Relaxed structures from a DFT study of the etch step (*O)3Si(CH3) + H2O(g) → (*O)3Si(OH) + CH4(g) (H2O replacing CH3) on amorphous SiO2 with 4.1 Si-CH3 per nm²

They can include metastable forms, forms that only their symmetry keeps from distorting, and reference structures, such as a clean host or a free molecule. Many lattices were held, and may come from another functional. Learned potentials proposed many of the starting structures, and made any amorphous part.

A slab (6 C, 26 H, 55 O and 29 Si atoms), relaxed in r2SCAN+rVV10 with the first 34 atoms held:
116
Lattice="12.0481 0 0 -0.1842 12.0409 0 0 0 25" pbc="T T F"
H 6.495 8.504 6
H 1.397 2.37 6.221
H 5.891 4.253 6.189
H 11.44 11.547 6.235
O 0.269 11.591 6.618
O 0.771 2.226 6.933
O 8.161 3.645 7.092
H 10.633 4.226 7.212
Si 6.606 3.958 7.436
Si 6.571 8.685 7.449
Si 0.771 0.764 7.654
O 7.192 10.182 7.744
H 2.94 4.14 7.884
Si 9.444 3.98 8.027
O 5.941 2.668 8.148
O 7.549 7.546 8.092
O 5.076 8.57 8.086
O 2.237 0.405 8.21
O 6.488 5.182 8.481
O 9.145 0.083 8.704
O 11.695 0.874 8.784
O 9.067 5.368 8.81
O 3.884 10.753 8.875
O 9.703 2.679 8.951
Si 7.654 6.183 8.968
Si 7.948 10.878 9.001
Si 3.326 0.06 9.347
Si 10.2 1.178 9.301
Si 4.285 9.267 9.312
O 8.806 9.659 9.647
O 2.968 8.441 9.835
O 6.863 11.426 10.101
O 5.329 9.28 10.562
O 2.308 11.819 10.685
Si 2.996 4.302 9.335
O 2.984 5.898 9.479
O 4.47 1.164 9.659
Si 5.357 2.519 9.667
O 4.367 3.746 9.987
O 1.778 3.623 10.17
O 7.33 6.456 10.528
Si 2.851 7.03 10.593
O 6.516 2.624 10.812
O 10.334 1.083 10.902
Si 9.225 9.488 11.203
O 1.422 6.819 11.339
O 10.705 10.05 11.436
O 11.709 3.269 11.588
O 4.149 7.026 11.581
Si 1.28 3.335 11.688
O 9.048 7.975 11.714
Si 7.104 11.454 11.712
O 9.019 3.14 11.824
Si 10.441 2.327 11.94
Si 4.982 8.397 11.915
Si 7.572 2.406 12.027
Si 7.707 7.092 11.962
Si 2.03 0.317 12.134
O 7.923 0.838 12.066
O 8.202 10.353 12.094
O 1.976 1.952 12.218
O 0.346 11.849 12.366
O 6.426 7.962 12.514
O 1.661 4.593 12.68
O 5.882 11.217 12.745
Si 1.176 6.153 12.805
O 3.968 9.245 12.848
Si 11.451 10.611 12.753
O 8.071 5.999 13.074
O 0.313 9.349 13.206
O 2.806 11.667 13.247
O 10.738 1.77 13.414
O 11.727 6.2 13.447
O 7.047 2.728 13.534
O 1.958 7.2 13.798
Si 3.39 10.309 13.931
O 10.402 11.197 13.858
H 10.392 4.321 14.179
H 8.897 3.477 14.292
Si 1.17 8.549 14.32
Si 5.997 11.194 14.408
Si 10.318 0.652 14.519
Si 8.57 5.863 14.629
H 7.12 9.085 14.709
H 8.319 10.378 14.708
O 8.753 0.977 14.844
C 9.47 4.26 14.762
O 6.202 0.677 14.926
Si 7.344 1.813 14.893
O 2.266 9.588 14.859
O 4.571 10.651 14.949
Si 11.331 6.636 15.006
O 9.741 6.983 14.996
C 7.323 10.103 15.049
O 0.081 8.028 15.402
H 6.312 5.449 15.486
H 6.723 7.16 15.578
C 7.115 6.15 15.727
H 0.345 0.663 15.813
H 9.723 3.967 15.78
H 11.97 4.377 15.862
C 11.331 0.806 16.037
H 7.299 10.123 16.143
C 11.938 5.398 16.24
H 9.481 9.103 16.245
H 11.21 1.788 16.502
C 7.116 2.758 16.452
H 6.092 3.141 16.488
H 0.905 5.686 16.527
H 7.798 3.583 16.63
H 10.924 9.259 16.632
H 11.03 0.037 16.754
H 7.365 6.042 16.785
O 10.045 9.582 16.864
H 11.33 5.411 17.149
H 7.221 2.042 17.274

A slab (6 C, 26 H, 55 O and 29 Si atoms), relaxed in r2SCAN+rVV10 with the first 34 atoms held:
116
Lattice="12.0481 0 0 -0.1842 12.0409 0 0 0 25" pbc="T T F"
H 6.495 8.504 6
H 1.397 2.37 6.221
H 5.891 4.253 6.189
H 11.44 11.547 6.235
O 0.269 11.591 6.618
O 0.771 2.226 6.933
O 8.161 3.645 7.092
H 10.633 4.226 7.212
Si 6.606 3.958 7.436
Si 6.571 8.685 7.449
Si 0.771 0.764 7.654
O 7.192 10.182 7.744
H 2.94 4.14 7.884
Si 9.444 3.98 8.027
O 5.941 2.668 8.148
O 7.549 7.546 8.092
O 5.076 8.57 8.086
O 2.237 0.405 8.21
O 6.488 5.182 8.481
O 9.145 0.083 8.704
O 11.695 0.874 8.784
O 9.067 5.368 8.81
O 3.884 10.753 8.875
O 9.703 2.679 8.951
Si 7.654 6.183 8.968
Si 7.948 10.878 9.001
Si 3.326 0.06 9.347
Si 10.2 1.178 9.301
Si 4.285 9.267 9.312
O 8.806 9.659 9.647
O 2.968 8.441 9.835
O 6.863 11.426 10.101
O 5.329 9.28 10.562
O 2.308 11.819 10.685
Si 2.996 4.305 9.334
O 2.984 5.899 9.481
O 4.469 1.165 9.659
Si 5.356 2.52 9.667
O 4.366 3.747 9.987
O 1.777 3.626 10.167
O 7.323 6.458 10.524
Si 2.849 7.031 10.595
O 6.512 2.626 10.816
O 10.33 1.082 10.901
Si 9.221 9.483 11.205
O 1.419 6.826 11.34
O 10.702 10.041 11.443
O 11.702 3.274 11.571
O 4.146 7.029 11.585
Si 1.272 3.339 11.683
O 9.041 7.971 11.717
Si 7.105 11.456 11.712
O 9.016 3.143 11.818
Si 10.437 2.333 11.931
Si 4.983 8.398 11.916
Si 7.57 2.411 12.029
Si 7.701 7.083 11.962
Si 2.025 0.32 12.131
O 7.919 0.842 12.069
O 8.203 10.355 12.095
O 1.967 1.954 12.211
O 0.342 11.848 12.361
O 6.424 7.959 12.516
O 1.642 4.599 12.676
O 5.884 11.217 12.745
Si 1.165 6.16 12.804
O 3.97 9.249 12.849
Si 11.453 10.608 12.755
O 8.054 5.971 13.057
O 0.322 9.352 13.209
O 2.799 11.668 13.247
O 10.742 1.772 13.402
O 11.708 6.231 13.427
O 7.055 2.735 13.539
O 1.956 7.198 13.799
Si 3.39 10.312 13.931
O 10.41 11.196 13.868
H 10.436 4.325 14.2
H 8.966 3.436 14.328
Si 1.175 8.55 14.325
Si 6.003 11.193 14.408
Si 10.325 0.66 14.506
Si 8.567 5.833 14.61
H 3.684 3.537 14.708
H 7.116 9.075 14.725
H 8.323 10.351 14.716
O 8.763 0.977 14.848
C 9.507 4.256 14.771
O 6.215 0.676 14.926
Si 7.353 1.818 14.894
O 9.706 6.991 14.95
O 2.275 9.584 14.864
O 4.571 10.664 14.948
Si 11.288 6.694 14.962
H 3.62 1.793 15.055
H 2.127 2.771 15.074
C 7.322 10.096 15.054
C 3.193 2.765 15.302
O 0.083 8.027 15.403
H 6.307 5.399 15.46
H 6.721 7.109 15.577
C 7.11 6.096 15.712
H 0.364 0.653 15.781
H 9.777 4.019 15.799
C 11.357 0.831 16.014
O 11.713 5.543 16.04
H 7.296 10.114 16.148
H 11.27 1.834 16.438
H 3.338 2.967 16.365
C 7.13 2.756 16.457
H 6.116 3.164 16.483
H 7.834 3.561 16.644
H 0.371 5.808 16.634
H 11.059 0.106 16.776
H 7.359 5.973 16.769
H 7.208 2.032 17.275

A slab (6 C, 26 H, 55 O and 29 Si atoms), relaxed in r2SCAN+rVV10 with the first 34 atoms held:
116
Lattice="12.0481 0 0 -0.1842 12.0409 0 0 0 25" pbc="T T F"
H 6.495 8.504 6
H 1.397 2.37 6.221
H 5.891 4.253 6.189
H 11.44 11.547 6.235
O 0.269 11.591 6.618
O 0.771 2.226 6.933
O 8.161 3.645 7.092
H 10.633 4.226 7.212
Si 6.606 3.958 7.436
Si 6.571 8.685 7.449
Si 0.771 0.764 7.654
O 7.192 10.182 7.744
H 2.94 4.14 7.884
Si 9.444 3.98 8.027
O 5.941 2.668 8.148
O 7.549 7.546 8.092
O 5.076 8.57 8.086
O 2.237 0.405 8.21
O 6.488 5.182 8.481
O 9.145 0.083 8.704
O 11.695 0.874 8.784
O 9.067 5.368 8.81
O 3.884 10.753 8.875
O 9.703 2.679 8.951
Si 7.654 6.183 8.968
Si 7.948 10.878 9.001
Si 3.326 0.06 9.347
Si 10.2 1.178 9.301
Si 4.285 9.267 9.312
O 8.806 9.659 9.647
O 2.968 8.441 9.835
O 6.863 11.426 10.101
O 5.329 9.28 10.562
O 2.308 11.819 10.685
Si 2.995 4.302 9.335
O 2.982 5.897 9.478
O 4.47 1.165 9.659
Si 5.356 2.52 9.667
O 4.365 3.746 9.987
O 1.777 3.623 10.169
O 7.332 6.454 10.529
Si 2.85 7.029 10.592
O 6.516 2.628 10.811
O 10.334 1.084 10.902
Si 9.224 9.489 11.204
O 1.421 6.819 11.337
O 10.704 10.051 11.436
O 11.709 3.268 11.591
O 4.149 7.026 11.58
Si 1.28 3.334 11.688
O 9.047 7.977 11.716
Si 7.103 11.455 11.712
O 9.019 3.14 11.825
Si 10.44 2.326 11.942
Si 4.982 8.397 11.915
Si 7.571 2.409 12.026
Si 7.708 7.092 11.963
Si 2.03 0.317 12.133
O 7.919 0.841 12.064
O 8.201 10.355 12.095
O 1.977 1.952 12.218
O 0.346 11.85 12.364
O 6.425 7.96 12.514
O 1.662 4.593 12.678
O 5.881 11.218 12.744
Si 1.177 6.153 12.803
O 3.966 9.245 12.847
Si 11.451 10.612 12.753
O 8.072 5.999 13.076
O 0.315 9.35 13.203
O 2.805 11.666 13.247
O 10.736 1.768 13.417
O 11.727 6.199 13.445
O 7.043 2.733 13.532
O 1.958 7.199 13.797
Si 3.388 10.308 13.931
O 10.404 11.197 13.86
H 10.395 4.317 14.182
H 8.904 3.469 14.3
Si 1.17 8.549 14.318
Si 5.993 11.196 14.407
Si 10.308 0.651 14.518
Si 8.573 5.86 14.63
H 7.117 9.089 14.708
H 8.316 10.382 14.712
O 8.74 0.973 14.832
C 9.473 4.257 14.765
O 6.191 0.681 14.922
Si 7.336 1.815 14.889
O 2.265 9.586 14.859
O 4.569 10.65 14.948
Si 11.335 6.633 15.004
O 9.745 6.977 14.999
C 7.319 10.107 15.05
O 0.081 8.027 15.399
H 6.319 5.439 15.496
H 6.723 7.153 15.572
C 7.12 6.146 15.729
H 0.317 0.687 15.846
H 9.728 3.97 15.785
H -0.062 4.375 15.856
C 11.297 0.807 16.052
H 7.294 10.124 16.144
C 11.951 5.395 16.236
H 9.486 9.078 16.231
H 11.148 1.78 16.528
C 7.115 2.755 16.452
H 6.091 3.137 16.495
H 0.918 5.687 16.521
H 7.797 3.581 16.629
H 10.926 9.266 16.613
H 10.996 0.024 16.754
H 7.371 6.049 16.789
O 10.041 9.574 16.844
H 11.345 5.404 17.146
H 7.225 2.037 17.271

A slab (6 C, 26 H, 55 O and 29 Si atoms), relaxed in r2SCAN+rVV10 with the first 34 atoms held:
116
Lattice="12.0481 0 0 -0.1842 12.0409 0 0 0 25" pbc="T T F"
H 6.495 8.504 6
H 1.397 2.37 6.221
H 5.891 4.253 6.189
H 11.44 11.547 6.235
O 0.269 11.591 6.618
O 0.771 2.226 6.933
O 8.161 3.645 7.092
H 10.633 4.226 7.212
Si 6.606 3.958 7.436
Si 6.571 8.685 7.449
Si 0.771 0.764 7.654
O 7.192 10.182 7.744
H 2.94 4.14 7.884
Si 9.444 3.98 8.027
O 5.941 2.668 8.148
O 7.549 7.546 8.092
O 5.076 8.57 8.086
O 2.237 0.405 8.21
O 6.488 5.182 8.481
O 9.145 0.083 8.704
O 11.695 0.874 8.784
O 9.067 5.368 8.81
O 3.884 10.753 8.875
O 9.703 2.679 8.951
Si 7.654 6.183 8.968
Si 7.948 10.878 9.001
Si 3.326 0.06 9.347
Si 10.2 1.178 9.301
Si 4.285 9.267 9.312
O 8.806 9.659 9.647
O 2.968 8.441 9.835
O 6.863 11.426 10.101
O 5.329 9.28 10.562
O 2.308 11.819 10.685
Si 2.995 4.302 9.335
O 2.983 5.897 9.479
O 4.469 1.165 9.659
Si 5.356 2.519 9.667
O 4.366 3.747 9.987
O 1.778 3.622 10.169
O 7.332 6.455 10.528
Si 2.85 7.03 10.593
O 6.516 2.626 10.812
O 10.334 1.083 10.902
Si 9.225 9.489 11.204
O 1.421 6.819 11.338
O 10.704 10.052 11.438
O 11.709 3.269 11.588
O 4.149 7.026 11.581
Si 1.28 3.334 11.687
O 9.049 7.977 11.714
Si 7.103 11.455 11.712
O 9.019 3.14 11.823
Si 10.44 2.327 11.94
Si 4.983 8.396 11.915
Si 7.572 2.408 12.026
Si 7.709 7.092 11.962
Si 2.031 0.317 12.134
O 7.92 0.839 12.066
O 8.201 10.354 12.095
O 1.976 1.952 12.218
O 0.347 11.849 12.366
O 6.426 7.96 12.513
O 1.661 4.593 12.678
O 5.881 11.217 12.744
Si 1.176 6.153 12.803
O 3.969 9.244 12.848
Si 11.451 10.612 12.756
O 8.077 5.999 13.073
O 0.312 9.349 13.208
O 2.807 11.666 13.247
O 10.736 1.77 13.414
O 11.727 6.201 13.447
O 7.047 2.731 13.534
O 1.958 7.2 13.796
Si 3.39 10.308 13.931
O 10.405 11.199 13.862
H 10.395 4.318 14.183
H 8.902 3.472 14.295
Si 1.171 8.548 14.32
Si 5.995 11.195 14.407
Si 10.316 0.655 14.521
Si 8.573 5.861 14.629
H 7.115 9.085 14.72
H 8.317 10.377 14.702
O 8.75 0.976 14.843
C 9.472 4.257 14.764
O 6.199 0.679 14.923
Si 7.342 1.815 14.893
O 2.266 9.587 14.859
O 4.571 10.651 14.949
Si 11.335 6.632 15.007
O 9.745 6.977 15.002
C 7.322 10.106 15.05
O 0.083 8.026 15.403
H 6.307 5.452 15.464
H 6.727 7.16 15.571
C 7.112 6.147 15.718
H 0.342 0.683 15.819
H 9.725 3.967 15.783
H -0.061 4.373 15.85
C 11.327 0.818 16.041
H 7.305 10.135 16.144
C 11.95 5.392 16.235
H 9.485 9.138 16.242
H 11.196 1.799 16.505
C 7.114 2.758 16.452
H 6.089 3.14 16.489
H 0.915 5.683 16.524
H 7.794 3.585 16.629
H 10.937 9.26 16.604
H 11.031 0.046 16.758
H 7.35 6.032 16.778
O 10.07 9.603 16.851
H 11.342 5.393 17.145
H 7.221 2.043 17.274

A slab (6 C, 26 H, 55 O and 29 Si atoms), relaxed in r2SCAN+rVV10 with the first 34 atoms held:
116
Lattice="12.0481 0 0 -0.1842 12.0409 0 0 0 25" pbc="T T F"
H 6.495 8.504 6
H 1.397 2.37 6.221
H 5.891 4.253 6.189
H 11.44 11.547 6.235
O 0.269 11.591 6.618
O 0.771 2.226 6.933
O 8.161 3.645 7.092
H 10.633 4.226 7.212
Si 6.606 3.958 7.436
Si 6.571 8.685 7.449
Si 0.771 0.764 7.654
O 7.192 10.182 7.744
H 2.94 4.14 7.884
Si 9.444 3.98 8.027
O 5.941 2.668 8.148
O 7.549 7.546 8.092
O 5.076 8.57 8.086
O 2.237 0.405 8.21
O 6.488 5.182 8.481
O 9.145 0.083 8.704
O 11.695 0.874 8.784
O 9.067 5.368 8.81
O 3.884 10.753 8.875
O 9.703 2.679 8.951
Si 7.654 6.183 8.968
Si 7.948 10.878 9.001
Si 3.326 0.06 9.347
Si 10.2 1.178 9.301
Si 4.285 9.267 9.312
O 8.806 9.659 9.647
O 2.968 8.441 9.835
O 6.863 11.426 10.101
O 5.329 9.28 10.562
O 2.308 11.819 10.685
Si 2.992 4.302 9.335
O 2.984 5.897 9.477
O 4.47 1.164 9.659
Si 5.355 2.52 9.666
O 4.362 3.745 9.987
O 1.773 3.624 10.168
O 7.334 6.458 10.529
Si 2.854 7.029 10.592
O 6.515 2.633 10.809
O 10.332 1.083 10.903
Si 9.236 9.489 11.199
O 1.425 6.818 11.338
O 10.719 10.044 11.425
O 11.706 3.268 11.592
O 4.154 7.026 11.578
Si 1.278 3.334 11.687
O 9.05 7.98 11.719
Si 7.11 11.451 11.714
O 9.017 3.14 11.826
Si 10.438 2.325 11.942
Si 4.985 8.398 11.916
Si 7.567 2.411 12.025
Si 7.709 7.095 11.964
Si 2.031 0.317 12.134
O 7.91 0.843 12.064
O 8.225 10.366 12.089
O 1.975 1.952 12.216
O 0.349 11.845 12.372
O 6.429 7.968 12.517
O 1.664 4.592 12.678
Si 1.181 6.152 12.803
O 3.963 9.245 12.842
Si 11.452 10.606 12.752
O 5.905 11.189 12.761
O 8.075 6.001 13.075
O 0.31 9.342 13.206
O 2.812 11.671 13.245
O 10.734 1.763 13.415
O 11.732 6.199 13.445
O 7.037 2.735 13.53
O 1.963 7.198 13.797
Si 3.389 10.309 13.927
O 10.396 11.187 13.85
H 10.394 4.313 14.183
H 8.897 3.474 14.295
Si 1.173 8.546 14.319
H 7.859 9.547 14.372
Si 6.003 11.181 14.426
Si 10.302 0.639 14.509
Si 8.577 5.863 14.63
O 8.737 0.974 14.825
C 9.471 4.256 14.764
O 6.19 0.674 14.918
Si 7.329 1.813 14.885
O 2.265 9.59 14.855
O 4.57 10.642 14.948
Si 11.341 6.63 15.006
O 9.751 6.979 14.997
C 7.327 10.115 15.136
O 0.089 8.023 15.405
H 6.33 5.45 15.526
H 6.731 7.166 15.526
C 7.129 6.167 15.728
H 8.058 10.696 15.698
H 0.31 0.648 15.837
H 9.722 3.966 15.783
H 6.851 9.417 15.831
H -0.063 4.369 15.85
C 11.293 0.788 16.044
C 11.955 5.389 16.233
H 9.524 9.03 16.253
C 7.105 2.755 16.446
H 11.161 1.766 16.513
H 6.074 3.118 16.49
H 0.923 5.677 16.516
H 7.772 3.595 16.614
H 10.945 9.261 16.674
H 10.982 0.015 16.753
H 7.386 6.112 16.789
O 10.044 9.53 16.893
H 11.351 5.397 17.145
H 7.231 2.045 17.27

A slab (6 C, 26 H, 55 O and 29 Si atoms), relaxed in r2SCAN+rVV10 with the first 34 atoms held:
116
Lattice="12.0481 0 0 -0.1842 12.0409 0 0 0 25" pbc="T T F"
H 6.495 8.504 6
H 1.397 2.37 6.221
H 5.891 4.253 6.189
H 11.44 11.547 6.235
O 0.269 11.591 6.618
O 0.771 2.226 6.933
O 8.161 3.645 7.092
H 10.633 4.226 7.212
Si 6.606 3.958 7.436
Si 6.571 8.685 7.449
Si 0.771 0.764 7.654
O 7.192 10.182 7.744
H 2.94 4.14 7.884
Si 9.444 3.98 8.027
O 5.941 2.668 8.148
O 7.549 7.546 8.092
O 5.076 8.57 8.086
O 2.237 0.405 8.21
O 6.488 5.182 8.481
O 9.145 0.083 8.704
O 11.695 0.874 8.784
O 9.067 5.368 8.81
O 3.884 10.753 8.875
O 9.703 2.679 8.951
Si 7.654 6.183 8.968
Si 7.948 10.878 9.001
Si 3.326 0.06 9.347
Si 10.2 1.178 9.301
Si 4.285 9.267 9.312
O 8.806 9.659 9.647
O 2.968 8.441 9.835
O 6.863 11.426 10.101
O 5.329 9.28 10.562
O 2.308 11.819 10.685
Si 2.997 4.303 9.333
O 2.987 5.898 9.473
O 4.469 1.165 9.659
Si 5.356 2.519 9.667
O 4.366 3.747 9.987
O 1.778 3.624 10.165
O 7.332 6.452 10.53
Si 2.851 7.028 10.589
O 6.512 2.625 10.815
O 10.331 1.084 10.901
Si 9.219 9.487 11.206
O 1.42 6.815 11.329
O 10.696 10.053 11.448
O 11.707 3.273 11.578
O 4.146 7.026 11.579
Si 1.278 3.335 11.682
O 9.044 7.974 11.717
Si 7.101 11.455 11.713
O 9.014 3.144 11.816
Si 10.436 2.334 11.931
Si 4.981 8.396 11.914
Si 7.569 2.407 12.027
Si 7.705 7.087 11.967
Si 2.025 0.318 12.131
O 7.92 0.839 12.065
O 8.196 10.352 12.097
O 1.975 1.953 12.215
O 0.338 11.858 12.356
O 6.422 7.958 12.514
O 1.66 4.591 12.675
O 5.88 11.218 12.746
Si 1.175 6.151 12.795
O 3.964 9.246 12.846
Si 11.452 10.618 12.759
O 8.062 5.996 13.083
O 0.33 9.36 13.193
O 2.793 11.663 13.25
O 10.731 1.777 13.403
O 11.726 6.202 13.434
O 7.049 2.726 13.537
O 1.96 7.199 13.786
Si 3.387 10.308 13.93
O 10.422 11.204 13.882
H 10.402 4.311 14.172
H 8.919 3.45 14.295
Si 1.172 8.546 14.307
Si 5.998 11.19 14.41
Si 10.324 0.669 14.518
Si 8.576 5.844 14.634
H 7.117 9.075 14.714
H 8.321 10.356 14.716
O 8.754 0.968 14.842
C 9.482 4.243 14.756
O 6.203 0.673 14.929
Si 7.346 1.808 14.894
O 2.269 9.578 14.865
O 4.568 10.653 14.948
Si 11.332 6.63 14.996
O 9.745 6.958 14.999
C 7.32 10.094 15.052
O 0.076 8.029 15.384
H 6.32 5.429 15.509
H 6.761 7.132 15.644
H 0.361 0.906 15.748
H 9.744 3.96 15.775
H -0.036 4.376 15.833
C 7.136 6.111 15.756
C 11.348 0.887 16.02
H 7.296 10.105 16.146
C -0.083 5.394 16.221
H 11.111 1.831 16.52
C 7.129 2.747 16.458
H 6.11 3.143 16.498
H 0.929 5.693 16.509
H 7.822 3.562 16.639
H 11.218 0.067 16.73
H 7.401 5.969 16.807
H -0.046 9.325 16.912
H 11.359 5.386 17.132
H 7.226 2.025 17.275
H 1.09 10.243 17.314
O 0.163 10.063 17.5

A slab (5 C, 22 H, 55 O and 29 Si atoms), relaxed in r2SCAN+rVV10 with the first 34 atoms held:
111
Lattice="12.0481 0 0 -0.1842 12.0409 0 0 0 25" pbc="T T F"
H 6.495 8.504 6
H 1.397 2.37 6.221
H 5.891 4.253 6.189
H 11.44 11.547 6.235
O 0.269 11.591 6.618
O 0.771 2.226 6.933
O 8.161 3.645 7.092
H 10.633 4.226 7.212
Si 6.606 3.958 7.436
Si 6.571 8.685 7.449
Si 0.771 0.764 7.654
O 7.192 10.182 7.744
H 2.94 4.14 7.884
Si 9.444 3.98 8.027
O 5.941 2.668 8.148
O 7.549 7.546 8.092
O 5.076 8.57 8.086
O 2.237 0.405 8.21
O 6.488 5.182 8.481
O 9.145 0.083 8.704
O 11.695 0.874 8.784
O 9.067 5.368 8.81
O 3.884 10.753 8.875
O 9.703 2.679 8.951
Si 7.654 6.183 8.968
Si 7.948 10.878 9.001
Si 3.326 0.06 9.347
Si 10.2 1.178 9.301
Si 4.285 9.267 9.312
O 8.806 9.659 9.647
O 2.968 8.441 9.835
O 6.863 11.426 10.101
O 5.329 9.28 10.562
O 2.308 11.819 10.685
Si 2.999 4.307 9.334
O 2.994 5.901 9.475
O 4.47 1.165 9.659
Si 5.356 2.519 9.667
O 4.367 3.746 9.987
O 1.78 3.634 10.172
O 7.323 6.457 10.525
Si 2.852 7.03 10.592
O 6.514 2.624 10.815
O 10.329 1.081 10.902
Si 9.222 9.484 11.204
O 1.421 6.813 11.33
O 10.703 10.044 11.438
O 11.705 3.269 11.576
O 4.147 7.028 11.584
Si 1.276 3.341 11.687
O 9.042 7.972 11.716
Si 7.104 11.454 11.712
O 9.017 3.142 11.822
Si 10.439 2.33 11.932
Si 4.981 8.399 11.917
Si 7.57 2.408 12.028
Si 7.701 7.087 11.96
Si 2.026 0.321 12.131
O 7.92 0.839 12.07
O 8.204 10.355 12.095
O 1.973 1.957 12.216
O 0.336 11.862 12.353
O 6.424 7.961 12.515
O 1.637 4.597 12.687
Si 11.457 10.612 12.748
O 5.883 11.215 12.744
Si 1.162 6.163 12.801
O 3.967 9.251 12.847
O 8.056 5.974 13.056
O 0.338 9.367 13.196
O 2.792 11.666 13.25
O 10.738 1.777 13.41
O 11.699 6.229 13.411
O 7.056 2.732 13.54
O 1.947 7.206 13.79
Si 3.384 10.309 13.934
O 10.41 11.197 13.86
H 10.414 4.322 14.188
H 8.942 3.447 14.31
Si 1.168 8.553 14.326
Si 5.998 11.189 14.407
Si 10.319 0.654 14.505
Si 8.56 5.85 14.611
H 7.116 9.076 14.724
H 8.323 10.352 14.719
O 8.76 0.976 14.85
C 9.488 4.256 14.765
O 6.208 0.674 14.924
Si 7.346 1.812 14.895
O 2.27 9.584 14.868
O 4.569 10.657 14.947
Si 11.296 6.696 14.955
O 9.707 6.99 14.955
C 7.321 10.096 15.055
H 6.297 5.408 15.446
O 0.054 8.046 15.381
H 6.711 7.116 15.576
C 7.1 6.102 15.707
H 0.36 0.703 15.782
H 9.718 3.993 15.8
H 11.636 4.679 15.879
C 11.346 0.811 16.02
O 11.819 5.606 16.041
H 7.293 10.113 16.149
H 11.2 1.778 16.507
C 7.123 2.749 16.458
H 6.102 3.14 16.495
H 7.81 3.57 16.643
H 11.089 0.031 16.742
H 7.343 5.974 16.764
H 7.221 2.029 17.276

A slab (5 C, 22 H, 55 O and 29 Si atoms), relaxed in r2SCAN+rVV10 with the first 34 atoms held:
111
Lattice="12.0481 0 0 -0.1842 12.0409 0 0 0 25" pbc="T T F"
H 6.495 8.504 6
H 1.397 2.37 6.221
H 5.891 4.253 6.189
H 11.44 11.547 6.235
O 0.269 11.591 6.618
O 0.771 2.226 6.933
O 8.161 3.645 7.092
H 10.633 4.226 7.212
Si 6.606 3.958 7.436
Si 6.571 8.685 7.449
Si 0.771 0.764 7.654
O 7.192 10.182 7.744
H 2.94 4.14 7.884
Si 9.444 3.98 8.027
O 5.941 2.668 8.148
O 7.549 7.546 8.092
O 5.076 8.57 8.086
O 2.237 0.405 8.21
O 6.488 5.182 8.481
O 9.145 0.083 8.704
O 11.695 0.874 8.784
O 9.067 5.368 8.81
O 3.884 10.753 8.875
O 9.703 2.679 8.951
Si 7.654 6.183 8.968
Si 7.948 10.878 9.001
Si 3.326 0.06 9.347
Si 10.2 1.178 9.301
Si 4.285 9.267 9.312
O 8.806 9.659 9.647
O 2.968 8.441 9.835
O 6.863 11.426 10.101
O 5.329 9.28 10.562
O 2.308 11.819 10.685
Si 2.996 4.304 9.335
O 2.982 5.899 9.481
O 4.469 1.165 9.659
Si 5.357 2.52 9.667
O 4.367 3.748 9.986
O 1.78 3.625 10.171
O 7.323 6.458 10.524
Si 2.849 7.031 10.595
O 6.513 2.626 10.816
O 10.331 1.082 10.901
Si 9.221 9.483 11.205
O 1.42 6.824 11.342
O 10.703 10.041 11.442
O 11.705 3.272 11.574
O 4.147 7.028 11.584
Si 1.275 3.338 11.687
O 9.041 7.971 11.717
Si 7.105 11.456 11.712
O 9.018 3.143 11.818
Si 10.439 2.332 11.931
Si 4.983 8.398 11.916
Si 7.572 2.411 12.028
Si 7.701 7.084 11.961
Si 2.027 0.319 12.132
O 7.921 0.841 12.068
O 8.204 10.356 12.095
O 1.97 1.954 12.218
O 0.343 11.848 12.36
O 6.424 7.959 12.516
O 1.644 4.598 12.681
O 5.885 11.218 12.746
Si 1.168 6.159 12.807
O 3.97 9.249 12.848
Si 11.455 10.607 12.753
O 8.054 5.971 13.056
O 0.326 9.352 13.205
O 2.801 11.669 13.249
O 10.741 1.769 13.402
O 11.71 6.23 13.43
O 7.059 2.733 13.54
O 1.958 7.198 13.802
Si 3.393 10.313 13.932
O 10.413 11.193 13.868
H 10.439 4.327 14.199
H 8.969 3.439 14.328
Si 1.177 8.552 14.324
Si 6.005 11.194 14.408
Si 10.328 0.657 14.506
Si 8.569 5.836 14.608
H 7.117 9.076 14.724
H 8.327 10.35 14.713
O 8.766 0.972 14.849
C 9.511 4.259 14.77
O 6.216 0.677 14.927
Si 7.357 1.815 14.894
O 9.705 6.997 14.945
O 2.276 9.586 14.864
O 4.575 10.66 14.948
Si 11.287 6.699 14.963
C 7.325 10.097 15.053
O 0.082 8.033 15.401
H 6.308 5.404 15.455
H 6.727 7.112 15.58
C 7.113 6.097 15.711
H 0.369 0.659 15.778
H 9.782 4.023 15.798
C 11.362 0.828 16.012
O 11.709 5.553 16.047
H 7.301 10.116 16.147
H 11.265 1.829 16.441
C 7.142 2.753 16.458
H 6.129 3.163 16.493
H 7.847 3.557 16.642
H 0.347 5.834 16.658
H 11.068 0.098 16.771
H 7.361 5.968 16.768
H 7.224 2.029 17.275
